Relaxed surfaces of RuAsSe (P21/c)

Miller indices refer to the conventional cell with roughly a = 6.1 Å, b = 6.1 Å, c = 6.2 Å, beta = 112.8°. A slab's termination, or an adsorbate's site, needn't be the most stable one. Unless it was free, the lattice is the bulk crystal's, which may come from another functional.

A (100) slab (8 As, 8 Ru and 8 Se atoms), relaxed in r2SCAN+rVV10:
24
Lattice="6.083 0 0 0 6.1809 0 0 0 23.9139" pbc="T T F"
Se 2.308 0.018 7.235
Se 0.733 3.108 7.235
Ru 0.046 0.842 7.945
Ru 2.995 3.933 7.945
As 3.881 1.684 8.227
As 5.243 4.774 8.227
As 0.838 1.457 10.04
As 2.203 4.548 10.04
Ru 3.035 2.335 10.404
Ru 0.006 5.425 10.404
Se 3.782 0.006 11.072
Se 5.343 3.097 11.072
Se 2.301 2.355 12.842
Se 0.74 5.446 12.842
Ru 3.048 0.027 13.509
Ru 6.076 3.117 13.509
As 5.245 0.904 13.874
As 3.88 3.995 13.874
As 2.202 0.678 15.687
As 0.84 3.769 15.687
Ru 6.037 1.52 15.969
Ru 3.088 4.61 15.969
Se 3.775 2.344 16.679
Se 5.349 5.435 16.679

A (001) slab (8 As, 8 Ru and 8 Se atoms), relaxed in r2SCAN+rVV10:
24
Lattice="6.083 0 0 0 6.1047 0 0 0 24.2977" pbc="T T F"
Se 5.364 3.008 7.325
As 3.923 6.056 7.566
Ru 3.115 2.089 7.887
Ru 6.013 5.198 8.162
As 0.868 1.335 8.278
Se 2.292 4.381 8.395
Se 3.802 1.787 10.137
As 5.25 4.761 10.312
Ru 0.035 0.87 10.514
Ru 3.077 4.019 10.946
As 2.2 0.143 11.16
Se 0.753 3.122 11.364
Se 5.33 0.591 12.934
As 3.883 3.571 13.138
Ru 3.006 5.799 13.351
Ru 6.048 2.843 13.784
As 0.833 5.057 13.986
Se 2.281 1.926 14.161
Se 3.791 5.437 15.903
As 5.214 2.379 16.02
Ru 0.07 4.62 16.136
Ru 2.968 1.625 16.41
As 2.16 3.762 16.731
Se 0.719 0.705 16.973
